Relaxed structures from a DFT study of SiMeCl3 adsorbed on bare CoSi2(111), ending in a Si-Co-Si trilayer

They can include metastable forms and reference structures, such as a clean host or a free molecule. Learned potentials proposed many of the starting structures, and made any amorphous part.

A slab (CCl3Co27H3Si55), relaxed in r2SCAN+rVV10 with the first 27 atoms held:
89
Lattice="11.2586 0 0 -5.6293 9.7502 0 0 0 29" pbc="T T F"
Si 0 0 5
Si 3.753 0 5
Si 7.506 0 5
Si -1.876 3.25 5
Si 1.876 3.25 5
Si 5.629 3.25 5
Si -3.753 6.5 5
Si 0 6.5 5
Si 3.753 6.5 5
Co 0 2.167 5.766
Co 3.753 2.167 5.766
Co 7.506 2.167 5.766
Co -1.876 5.417 5.766
Co 1.876 5.417 5.766
Co 5.629 5.417 5.766
Co -3.753 8.667 5.766
Co 0 8.667 5.766
Co 3.753 8.667 5.766
Si 1.876 1.083 6.532
Si 5.629 1.083 6.532
Si 9.382 1.083 6.532
Si 0 4.333 6.532
Si 3.753 4.333 6.532
Si 7.506 4.333 6.532
Si -1.876 7.583 6.532
Si 1.876 7.583 6.532
Si 5.629 7.583 6.532
Si 0.007 2.163 8.04
Si 3.757 2.16 8.042
Si 7.512 2.164 8.042
Si -1.87 5.415 8.04
Si 1.879 5.412 8.044
Si 5.638 5.415 8.044
Si -3.744 8.666 8.04
Si 0.002 8.664 8.041
Si 3.761 8.666 8.044
Co 1.882 1.079 8.845
Co 5.633 1.079 8.842
Co 9.39 1.082 8.845
Co 0.004 4.329 8.844
Co 3.758 4.328 8.842
Co 7.514 4.331 8.844
Co -1.872 7.58 8.845
Co 1.88 7.582 8.842
Co 5.64 7.583 8.842
Si 7.511 -0.001 9.63
Si -1.871 3.247 9.64
Si 1.88 3.246 9.634
Si 5.636 3.246 9.629
Si -3.746 6.497 9.64
Si 0.004 6.496 9.634
Si 3.759 6.498 9.615
Si -5.623 9.749 9.64
Si -1.872 9.746 9.639
Si 1.887 1.076 11.14
Si 5.638 1.075 11.137
Si 9.395 1.08 11.139
Si 0.01 4.326 11.139
Si 3.764 4.324 11.14
Si 7.52 4.327 11.139
Si -1.866 7.577 11.14
Si 1.885 7.578 11.14
Si 5.647 7.581 11.136
Co -1.866 3.245 11.938
Co 1.886 3.245 11.93
Co 5.64 3.243 11.922
Co -3.742 6.495 11.938
Co 0.01 6.495 11.93
Co 3.765 6.496 11.903
Co -5.619 9.745 11.939
Co -1.867 9.744 11.936
Co 1.885 9.746 11.923
Si 0.007 2.164 12.596
Si 3.761 2.164 12.589
Si 7.512 2.163 12.587
Si -1.869 5.413 12.595
Si 1.886 5.415 12.578
Si 5.635 5.41 12.571
Si -3.745 8.664 12.597
Si 0.008 8.664 12.59
Si 3.756 8.664 12.572
H 5.478 7.478 14.994
Cl 3.86 4.641 15.851
Cl 2.225 7.52 15.871
C 5.414 7.425 16.083
H 6.289 6.894 16.459
H 5.416 8.44 16.483
Si 3.879 6.551 16.583
Cl 3.733 6.451 18.613

A slab (CCl3Co27H3Si55), relaxed in r2SCAN+rVV10 with the first 27 atoms held:
89
Lattice="11.2586 0 0 -5.6293 9.7502 0 0 0 29" pbc="T T F"
Si 0 0 5
Si 3.753 0 5
Si 7.506 0 5
Si -1.876 3.25 5
Si 1.876 3.25 5
Si 5.629 3.25 5
Si -3.753 6.5 5
Si 0 6.5 5
Si 3.753 6.5 5
Co 0 2.167 5.766
Co 3.753 2.167 5.766
Co 7.506 2.167 5.766
Co -1.876 5.417 5.766
Co 1.876 5.417 5.766
Co 5.629 5.417 5.766
Co -3.753 8.667 5.766
Co 0 8.667 5.766
Co 3.753 8.667 5.766
Si 1.876 1.083 6.532
Si 5.629 1.083 6.532
Si 9.382 1.083 6.532
Si 0 4.333 6.532
Si 3.753 4.333 6.532
Si 7.506 4.333 6.532
Si -1.876 7.583 6.532
Si 1.876 7.583 6.532
Si 5.629 7.583 6.532
Si 0.003 2.166 8.042
Si 3.759 2.165 8.045
Si 7.513 2.167 8.042
Si -1.871 5.41 8.04
Si 1.88 5.413 8.04
Si 5.636 5.413 8.04
Si -3.748 8.659 8.043
Si 0.006 8.659 8.043
Si 3.759 8.662 8.041
Co 1.88 1.08 8.841
Co 5.637 1.08 8.841
Co 9.387 1.081 8.842
Co 0.005 4.33 8.845
Co 3.758 4.332 8.844
Co 7.512 4.332 8.846
Co -1.871 7.573 8.843
Co 1.882 7.578 8.844
Co 5.635 7.577 8.845
Si -1.871 3.247 9.639
Si 1.881 3.247 9.632
Si 5.635 3.248 9.631
Si -3.748 6.495 9.644
Si 0.006 6.495 9.64
Si 3.758 6.497 9.639
Si -5.626 9.746 9.629
Si -1.871 9.745 9.617
Si 1.883 9.745 9.632
Si 1.884 1.077 11.138
Si 5.642 1.077 11.14
Si 9.392 1.078 11.137
Si 0.01 4.327 11.141
Si 3.764 4.329 11.139
Si 7.518 4.328 11.142
Si -1.866 7.569 11.137
Si 1.888 7.574 11.138
Si 5.639 7.574 11.139
Co -1.867 3.244 11.936
Co 1.887 3.243 11.926
Co 5.639 3.243 11.924
Co -3.743 6.494 11.944
Co 0.009 6.492 11.938
Co 3.762 6.494 11.936
Co -5.622 9.744 11.922
Co -1.868 9.741 11.904
Co 1.888 9.744 11.926
Si 0.007 2.161 12.588
Si 3.76 2.157 12.575
Si 7.512 2.161 12.588
Si -1.869 5.411 12.601
Si 1.883 5.411 12.594
Si 5.634 5.41 12.594
Si -3.749 8.666 12.575
Si 0.007 8.665 12.575
Si 3.76 8.663 12.588
H -1.864 7.861 15.097
Cl 1.969 0.873 15.831
Cl 5.275 1.066 15.83
C -1.854 8.006 16.18
Si 3.676 0.043 16.593
H -2.704 7.477 16.614
H -0.932 7.58 16.581
Cl 3.66 0.318 18.612

A slab (CCl3Co27H3Si55), relaxed in r2SCAN+rVV10 with the first 27 atoms held:
89
Lattice="11.2586 0 0 -5.6293 9.7502 0 0 0 29" pbc="T T F"
Si 0 0 5
Si 3.753 0 5
Si 7.506 0 5
Si -1.876 3.25 5
Si 1.876 3.25 5
Si 5.629 3.25 5
Si -3.753 6.5 5
Si 0 6.5 5
Si 3.753 6.5 5
Co 0 2.167 5.766
Co 3.753 2.167 5.766
Co 7.506 2.167 5.766
Co -1.876 5.417 5.766
Co 1.876 5.417 5.766
Co 5.629 5.417 5.766
Co -3.753 8.667 5.766
Co 0 8.667 5.766
Co 3.753 8.667 5.766
Si 1.876 1.083 6.532
Si 5.629 1.083 6.532
Si 9.382 1.083 6.532
Si 0 4.333 6.532
Si 3.753 4.333 6.532
Si 7.506 4.333 6.532
Si -1.876 7.583 6.532
Si 1.876 7.583 6.532
Si 5.629 7.583 6.532
Si 0.004 2.16 8.041
Si 3.758 2.158 8.042
Si 7.511 2.163 8.04
Si -1.874 5.414 8.041
Si 1.879 5.412 8.046
Si 5.638 5.413 8.043
Si -3.745 8.664 8.039
Si 0.001 8.666 8.041
Si 3.76 8.666 8.043
Co 1.882 1.077 8.844
Co 5.634 1.079 8.845
Co 9.387 1.081 8.846
Co 0.001 4.327 8.842
Co 3.76 4.326 8.842
Co 7.512 4.329 8.846
Co -1.873 7.581 8.844
Co 1.879 7.583 8.841
Co 5.639 7.582 8.841
Si -1.874 3.245 9.643
Si 1.88 3.244 9.627
Si 5.636 3.245 9.638
Si -3.747 6.495 9.638
Si 0.002 6.496 9.627
Si 3.759 6.497 9.613
Si -5.625 9.748 9.638
Si -1.871 9.747 9.64
Si 1.881 9.749 9.638
Si 1.887 1.073 11.139
Si 5.64 1.076 11.14
Si 9.392 1.077 11.141
Si 0.004 4.322 11.136
Si 3.766 4.321 11.139
Si 7.517 4.325 11.141
Si -1.868 7.577 11.139
Si 1.884 7.581 11.139
Si 5.645 7.579 11.136
Co -1.868 3.243 11.942
Co 1.883 3.242 11.919
Co 5.638 3.243 11.935
Co -3.744 6.494 11.935
Co 0.007 6.492 11.92
Co 3.765 6.495 11.898
Co -5.62 9.743 11.935
Co -1.868 9.743 11.938
Co 1.884 9.743 11.936
Si 0.006 2.161 12.591
Si 3.757 2.163 12.59
Si 7.51 2.161 12.597
Si -1.871 5.413 12.591
Si 1.887 5.414 12.552
Si 5.633 5.413 12.582
Si -3.747 8.662 12.596
Si 0.006 8.66 12.591
Si 3.758 8.659 12.582
H 0.267 4.467 15.082
Cl 3.55 4.444 15.869
Cl 1.897 7.309 15.891
C 0.367 4.515 16.169
H 0.388 3.498 16.565
H -0.5 5.037 16.578
Si 1.91 5.401 16.626
Cl 2.116 5.503 18.651

A slab (CCl3Co27H3Si55), relaxed in r2SCAN+rVV10 with the first 27 atoms held:
89
Lattice="11.2586 0 0 -5.6293 9.7502 0 0 0 29" pbc="T T F"
Si 0 0 5
Si 3.753 0 5
Si 7.506 0 5
Si -1.876 3.25 5
Si 1.876 3.25 5
Si 5.629 3.25 5
Si -3.753 6.5 5
Si 0 6.5 5
Si 3.753 6.5 5
Co 0 2.167 5.766
Co 3.753 2.167 5.766
Co 7.506 2.167 5.766
Co -1.876 5.417 5.766
Co 1.876 5.417 5.766
Co 5.629 5.417 5.766
Co -3.753 8.667 5.766
Co 0 8.667 5.766
Co 3.753 8.667 5.766
Si 1.876 1.083 6.532
Si 5.629 1.083 6.532
Si 9.382 1.083 6.532
Si 0 4.333 6.532
Si 3.753 4.333 6.532
Si 7.506 4.333 6.532
Si -1.876 7.583 6.532
Si 1.876 7.583 6.532
Si 5.629 7.583 6.532
Si 7.507 2.145 8.028
Si 0.002 2.173 8.045
Si 3.764 2.179 8.04
Si -1.862 5.413 8.035
Si 1.882 5.425 8.031
Si 5.617 5.417 8.033
Si -3.742 8.665 8.046
Si 0.018 8.668 8.038
Si 3.72 8.657 8.043
Co 1.89 1.081 8.83
Co 5.637 1.083 8.839
Co 9.379 1.073 8.826
Co 7.509 4.314 8.811
Co 5.61 7.587 8.849
Co 0.01 4.355 8.852
Co 3.755 4.355 8.861
Co -1.848 7.572 8.878
Co 1.863 7.563 8.897
Si 7.501 6.478 9.474
Si 0.001 0.014 9.616
Si 3.766 0.007 9.634
Si -1.87 3.245 9.586
Si 5.626 3.243 9.62
Si 1.883 3.252 9.595
Si 1.878 9.747 9.649
Si 0.01 6.489 9.718
Si 3.748 6.509 9.693
Si 1.9 1.098 11.116
Si 5.646 1.105 11.124
Si 9.378 1.099 11.107
Si -0.012 4.315 11.131
Si 3.763 4.342 11.14
Si 7.504 4.305 11.086
Si 5.589 7.621 11.138
Si -1.805 7.586 11.18
Si 1.861 7.554 11.198
Co -3.748 6.536 11.713
Co 0.011 0.028 11.918
Co 3.778 0.003 11.938
Co 1.883 3.263 11.881
Co 5.636 3.26 11.932
Co 9.37 3.263 11.88
Co 1.874 9.739 11.95
Co 3.784 6.535 12.055
Co -0.005 6.454 12.219
Si 5.72 5.409 12.437
Si -1.971 5.396 12.522
Si -3.746 8.709 12.494
Si -0.009 2.186 12.551
Si 3.753 2.165 12.583
Si 7.514 2.164 12.605
Si 1.873 5.349 12.596
Si 0.006 8.715 12.588
Si 3.775 8.788 12.567
Cl 3.14 6.013 14.269
Si -0.234 6.231 14.435
Cl -2.455 5.912 14.793
Cl 0.339 4.461 15.394
H -0.55 8.427 15.512
C 0.078 7.555 15.707
H 1.123 7.869 15.661
H -0.136 7.171 16.706

A slab (CCl3Co27H3Si55), relaxed in r2SCAN+rVV10 with the first 27 atoms held:
89
Lattice="11.2586 0 0 -5.6293 9.7502 0 0 0 29" pbc="T T F"
Si 0 0 5
Si 3.753 0 5
Si 7.506 0 5
Si -1.876 3.25 5
Si 1.876 3.25 5
Si 5.629 3.25 5
Si -3.753 6.5 5
Si 0 6.5 5
Si 3.753 6.5 5
Co 0 2.167 5.766
Co 3.753 2.167 5.766
Co 7.506 2.167 5.766
Co -1.876 5.417 5.766
Co 1.876 5.417 5.766
Co 5.629 5.417 5.766
Co -3.753 8.667 5.766
Co 0 8.667 5.766
Co 3.753 8.667 5.766
Si 1.876 1.083 6.532
Si 5.629 1.083 6.532
Si 9.382 1.083 6.532
Si 0 4.333 6.532
Si 3.753 4.333 6.532
Si 7.506 4.333 6.532
Si -1.876 7.583 6.532
Si 1.876 7.583 6.532
Si 5.629 7.583 6.532
Si 3.775 2.136 8.043
Si 7.498 2.172 8.026
Si -1.881 5.422 8.031
Si 1.86 5.432 8.048
Si 5.645 5.414 8.032
Si -3.72 8.657 8.039
Si -0.007 8.667 8.029
Si 3.737 8.682 8.045
Si -0.018 2.173 8.053
Co 1.885 1.069 8.817
Co 3.755 4.323 8.82
Co 7.506 4.335 8.827
Co 5.641 7.596 8.819
Co 5.655 1.063 8.859
Co 9.355 1.083 8.864
Co -0.006 4.357 8.864
Co -1.855 7.571 8.861
Co 1.86 7.6 8.914
Si 3.772 6.498 9.477
Si -0.002 0.005 9.587
Si 1.875 3.238 9.554
Si 5.648 3.235 9.617
Si 9.373 3.256 9.62
Si -3.742 6.498 9.622
Si -1.867 9.743 9.635
Si 7.51 0.008 9.709
Si -0.01 6.504 9.706
Si 1.875 1.065 11.103
Si 5.65 1.082 11.146
Si 3.803 4.269 11.099
Si 7.494 4.351 11.1
Si -1.885 7.569 11.15
Si 5.653 7.58 11.109
Si 9.36 1.099 11.159
Si -0.009 4.351 11.151
Si 1.846 7.616 11.214
Co 3.747 6.476 11.726
Co 1.886 3.234 11.83
Co 3.742 0.004 11.935
Co 5.639 3.235 11.93
Co -1.879 3.264 11.91
Co 7.486 6.52 11.931
Co 5.613 9.744 11.871
Co -0.032 6.524 12.089
Co 7.53 0.007 12.215
Si 1.952 5.356 12.447
Si 0.01 2.155 12.511
Si 5.622 5.407 12.519
Si 3.814 8.603 12.543
Si 3.746 2.168 12.571
Si 7.501 2.24 12.584
Si -1.981 5.385 12.58
Si -3.774 8.688 12.587
Si -0.063 8.739 12.554
Cl 0.891 5.959 14.238
Si 7.799 0.057 14.429
Cl 3.693 8.178 14.872
Cl 8.873 1.59 15.374
H 0.392 8.451 15.504
H 5.719 0.441 15.632
C 0.861 9.418 15.692
H 1.289 9.424 16.696

A slab (CCl3Co27H3Si55), relaxed in rev-vdW-DF2 with the first 27 atoms held:
89
Lattice="11.3464 0 0 -5.6732 9.8263 0 0 0 29.2262" pbc="T T F"
Si 0 0 5.039
Si 3.782 0 5.039
Si 7.564 0 5.039
Si -1.891 3.275 5.039
Si 1.891 3.275 5.039
Si 5.673 3.275 5.039
Si -3.782 6.551 5.039
Si 0 6.551 5.039
Si 3.782 6.551 5.039
Co 0 2.184 5.811
Co 3.782 2.184 5.811
Co 7.565 2.184 5.811
Co -1.891 5.459 5.811
Co 1.891 5.459 5.811
Co 5.673 5.459 5.811
Co -3.782 8.735 5.811
Co 0 8.735 5.811
Co 3.782 8.735 5.811
Si 1.891 1.091 6.583
Si 5.673 1.091 6.583
Si 9.455 1.091 6.583
Si 0 4.367 6.583
Si 3.782 4.367 6.583
Si 7.564 4.367 6.583
Si -1.891 7.642 6.583
Si 1.891 7.642 6.583
Si 5.673 7.642 6.583
Si 0.005 2.181 8.102
Si 3.785 2.178 8.102
Si 7.569 2.182 8.103
Si -1.886 5.457 8.102
Si 1.893 5.455 8.105
Si 5.68 5.457 8.105
Si -3.774 8.734 8.101
Si 0 8.732 8.102
Si 3.788 8.734 8.105
Co 1.895 1.089 8.918
Co 5.676 1.089 8.914
Co 9.461 1.091 8.917
Co 0.003 4.364 8.917
Co 3.786 4.362 8.914
Co 7.571 4.365 8.917
Co -1.888 7.64 8.918
Co 1.893 7.641 8.913
Co 5.683 7.643 8.914
Si 7.569 -0.001 9.72
Si -1.886 3.273 9.73
Si 1.894 3.272 9.725
Si 5.679 3.272 9.721
Si -3.776 6.548 9.731
Si 0.003 6.547 9.725
Si 3.788 6.549 9.707
Si -5.668 9.825 9.73
Si -1.887 9.823 9.729
Si 1.9 1.086 11.234
Si 5.68 1.085 11.23
Si 9.466 1.089 11.233
Si 0.008 4.361 11.232
Si 3.791 4.359 11.231
Si 7.577 4.362 11.233
Si -1.883 7.637 11.234
Si 1.898 7.639 11.231
Si 5.688 7.641 11.229
Co -1.882 3.272 12.045
Co 1.899 3.271 12.038
Co 5.682 3.268 12.03
Co -3.774 6.547 12.046
Co 0.008 6.546 12.037
Co 3.793 6.548 12.01
Co -5.665 9.822 12.046
Co -1.884 9.822 12.042
Co 1.897 9.824 12.03
Si 0.005 2.182 12.735
Si 3.788 2.182 12.73
Si 7.569 2.181 12.728
Si -1.885 5.457 12.735
Si 1.899 5.458 12.719
Si 5.676 5.452 12.712
Si -3.776 8.733 12.736
Si 0.006 8.732 12.729
Si 3.782 8.732 12.712
H 5.518 7.562 15.131
Cl 3.905 4.695 15.977
Cl 2.225 7.571 15.971
C 5.434 7.518 16.228
H 6.316 6.998 16.63
H 5.411 8.544 16.622
Si 3.894 6.619 16.711
Cl 3.712 6.517 18.752

A slab (CCl3Co27H3Si55), relaxed in vdW-DF2 with the first 27 atoms held:
89
Lattice="11.6053 0 0 -5.8027 10.0505 0 0 0 29.8932" pbc="T T F"
Si 0 0 5.154
Si 3.869 0 5.154
Si 7.737 0 5.154
Si -1.934 3.35 5.154
Si 1.934 3.35 5.154
Si 5.802 3.35 5.154
Si -3.869 6.7 5.154
Si 0 6.7 5.154
Si 3.869 6.7 5.154
Co 0 2.234 5.944
Co 3.869 2.234 5.944
Co 7.737 2.234 5.944
Co -1.934 5.584 5.944
Co 1.934 5.584 5.944
Co 5.802 5.584 5.944
Co -3.869 8.934 5.944
Co 0 8.934 5.944
Co 3.869 8.934 5.944
Si 1.934 1.116 6.733
Si 5.802 1.116 6.733
Si 9.671 1.116 6.733
Si 0 4.466 6.733
Si 3.869 4.466 6.733
Si 7.737 4.466 6.733
Si -1.934 7.817 6.733
Si 1.934 7.817 6.733
Si 5.802 7.817 6.733
Si 0.006 2.229 8.28
Si 3.872 2.227 8.281
Si 7.742 2.23 8.282
Si -1.929 5.581 8.28
Si 1.938 5.579 8.283
Si 5.809 5.581 8.283
Si -3.86 8.932 8.279
Si 0.002 8.93 8.281
Si 3.875 8.931 8.283
Co 1.939 1.112 9.127
Co 5.806 1.112 9.124
Co 9.678 1.114 9.127
Co 0.004 4.462 9.125
Co 3.873 4.461 9.122
Co 7.744 4.464 9.126
Co -1.93 7.814 9.127
Co 1.937 7.815 9.122
Co 5.812 7.816 9.123
Si -1.929 3.347 9.972
Si 1.938 3.346 9.966
Si 5.808 3.346 9.964
Si -3.862 6.697 9.973
Si 0.004 6.696 9.966
Si 3.874 6.697 9.952
Si -5.797 10.048 9.973
Si -1.93 10.047 9.972
Si 1.939 10.048 9.964
Si 1.946 1.108 11.502
Si 5.812 1.108 11.499
Si 9.684 1.111 11.502
Si 0.01 4.459 11.501
Si 3.88 4.457 11.5
Si 7.75 4.46 11.502
Si -1.923 7.81 11.502
Si 1.944 7.811 11.5
Si 5.819 7.812 11.497
Co -1.924 3.344 12.33
Co 1.944 3.342 12.322
Co 5.813 3.34 12.319
Co -3.858 6.695 12.331
Co 0.009 6.694 12.322
Co 3.881 6.695 12.301
Co -5.791 10.044 12.332
Co -1.925 10.043 12.329
Co 1.942 10.046 12.319
Si 1.941 5.58 13.043
Si 5.807 5.575 13.04
Si 3.869 8.931 13.041
Si 0.004 2.231 13.06
Si 3.874 2.231 13.057
Si 7.742 2.23 13.055
Si -1.929 5.579 13.06
Si -3.863 8.931 13.062
Si 0.007 8.93 13.057
H 5.531 7.647 15.657
Cl 3.898 4.751 16.471
Cl 2.208 7.668 16.473
C 5.444 7.595 16.744
H 6.316 7.072 17.142
H 5.425 8.611 17.145
Si 3.886 6.692 17.223
Cl 3.702 6.583 19.286

A slab (CCl3Co27H3Si55), relaxed in rev-vdW-DF2 with the first 27 atoms held:
89
Lattice="11.3464 0 0 -5.6732 9.8263 0 0 0 29.2262" pbc="T T F"
Si 0 0 5.039
Si 3.782 0 5.039
Si 7.564 0 5.039
Si -1.891 3.275 5.039
Si 1.891 3.275 5.039
Si 5.673 3.275 5.039
Si -3.782 6.551 5.039
Si 0 6.551 5.039
Si 3.782 6.551 5.039
Co 0 2.184 5.811
Co 3.782 2.184 5.811
Co 7.565 2.184 5.811
Co -1.891 5.459 5.811
Co 1.891 5.459 5.811
Co 5.673 5.459 5.811
Co -3.782 8.735 5.811
Co 0 8.735 5.811
Co 3.782 8.735 5.811
Si 1.891 1.091 6.583
Si 5.673 1.091 6.583
Si 9.455 1.091 6.583
Si 0 4.367 6.583
Si 3.782 4.367 6.583
Si 7.564 4.367 6.583
Si -1.891 7.642 6.583
Si 1.891 7.642 6.583
Si 5.673 7.642 6.583
Si 3.803 2.15 8.106
Si -0.017 2.188 8.116
Si 7.558 2.187 8.088
Si -1.892 5.463 8.094
Si 1.877 5.475 8.114
Si 5.689 5.457 8.096
Si -3.748 8.725 8.099
Si -0.007 8.734 8.091
Si 3.767 8.75 8.11
Co 1.898 1.075 8.888
Co 5.7 1.07 8.934
Co 9.428 1.093 8.937
Co -0.004 4.389 8.935
Co 3.785 4.354 8.888
Co 7.565 4.369 8.898
Co -1.868 7.63 8.934
Co 5.688 7.659 8.886
Co 1.874 7.662 8.987
Si 1.89 3.261 9.647
Si 3.803 6.549 9.565
Si -0.002 0.006 9.682
Si 5.693 3.259 9.7
Si 9.448 3.282 9.705
Si -3.771 6.549 9.704
Si -1.882 9.82 9.722
Si 7.57 0.008 9.798
Si -0.009 6.553 9.791
Si 1.886 1.074 11.194
Si 5.699 1.087 11.245
Si 3.837 4.301 11.183
Si -0.006 4.385 11.244
Si 7.553 4.387 11.19
Si -1.902 7.627 11.24
Si 5.695 7.635 11.191
Si 9.431 1.106 11.253
Si 1.86 7.675 11.308
Co 3.774 6.524 11.835
Co 1.902 3.259 11.941
Co 3.769 0.005 12.038
Co -1.891 3.289 12.011
Co 5.686 3.259 12.031
Co 7.542 6.572 12.032
Co 5.654 9.816 11.988
Co -0.036 6.577 12.184
Co 7.594 0.004 12.34
Si 1.972 5.395 12.58
Si 0.012 2.17 12.657
Si 3.773 2.189 12.707
Si 7.564 2.26 12.718
Si -2 5.426 12.711
Si 5.663 5.45 12.656
Si 3.848 8.662 12.664
Si -3.807 8.756 12.726
Si -0.064 8.807 12.681
Cl 0.857 6.021 14.366
Si 7.857 0.055 14.578
Cl 3.649 8.24 15.087
Cl 8.952 1.619 15.489
H 5.743 0.53 15.735
H 0.344 8.594 15.657
C 0.83 9.565 15.832
H 1.243 9.588 16.851

A slab (CCl3Co27H3Si55), relaxed in vdW-DF2 with the first 27 atoms held:
89
Lattice="11.6053 0 0 -5.8027 10.0505 0 0 0 29.8932" pbc="T T F"
Si 0 0 5.154
Si 3.869 0 5.154
Si 7.737 0 5.154
Si -1.934 3.35 5.154
Si 1.934 3.35 5.154
Si 5.802 3.35 5.154
Si -3.869 6.7 5.154
Si 0 6.7 5.154
Si 3.869 6.7 5.154
Co 0 2.234 5.944
Co 3.869 2.234 5.944
Co 7.737 2.234 5.944
Co -1.934 5.584 5.944
Co 1.934 5.584 5.944
Co 5.802 5.584 5.944
Co -3.869 8.934 5.944
Co 0 8.934 5.944
Co 3.869 8.934 5.944
Si 1.934 1.116 6.733
Si 5.802 1.116 6.733
Si 9.671 1.116 6.733
Si 0 4.466 6.733
Si 3.869 4.466 6.733
Si 7.737 4.466 6.733
Si -1.934 7.817 6.733
Si 1.934 7.817 6.733
Si 5.802 7.817 6.733
Si -0.017 2.201 8.3
Si 3.898 2.204 8.3
Si 7.742 2.236 8.276
Si -1.95 5.599 8.282
Si 1.943 5.62 8.301
Si 5.823 5.598 8.281
Si -3.865 8.917 8.262
Si -0.01 8.936 8.275
Si 3.891 8.933 8.275
Co 1.943 1.081 9.111
Co -0.007 4.471 9.105
Co 3.887 4.468 9.115
Co 7.739 4.469 9.111
Co -1.945 7.826 9.103
Co 5.826 7.823 9.103
Co 5.835 1.099 9.163
Co 9.652 1.095 9.161
Co 1.942 7.855 9.17
Si 1.937 3.338 9.737
Si 5.822 3.345 9.94
Si 9.665 3.346 9.919
Si -3.861 6.702 9.95
Si -0.01 6.705 9.861
Si 3.892 6.705 9.874
Si 5.807 10.039 9.949
Si 7.745 0.014 10.032
Si -1.921 10.041 9.955
Si 1.951 1.031 11.484
Si 5.862 1.093 11.545
Si 9.639 1.091 11.547
Si 0.001 4.486 11.518
Si 3.908 4.488 11.526
Si 7.75 4.501 11.464
Si -1.943 7.804 11.46
Si 5.844 7.803 11.46
Si 1.954 7.947 11.585
Co 1.951 3.302 12.03
Co 0.036 6.729 12.19
Co 3.866 6.73 12.205
Co -1.922 3.361 12.271
Co 5.823 3.358 12.302
Co -3.854 6.71 12.319
Co -1.906 10.024 12.326
Co 5.802 10.025 12.316
Co 7.749 0.056 12.776
Si 0.009 2.223 12.897
Si 3.877 2.224 12.905
Si 1.945 5.541 12.947
Si 7.756 2.345 13.02
Si -1.909 5.602 13.008
Si 5.8 5.604 13.025
Si -0.027 8.895 13.04
Si -3.861 8.937 13.073
Si 3.919 8.903 13.05
Cl 1.929 5.001 15.018
Si 7.737 0.188 15.165
H 5.347 0.545 15.821
H 6.232 2.083 15.827
Cl 9.465 1.175 15.966
C 6.297 1.022 16.074
Cl 2.029 8.305 16.06
H 6.464 0.921 17.149
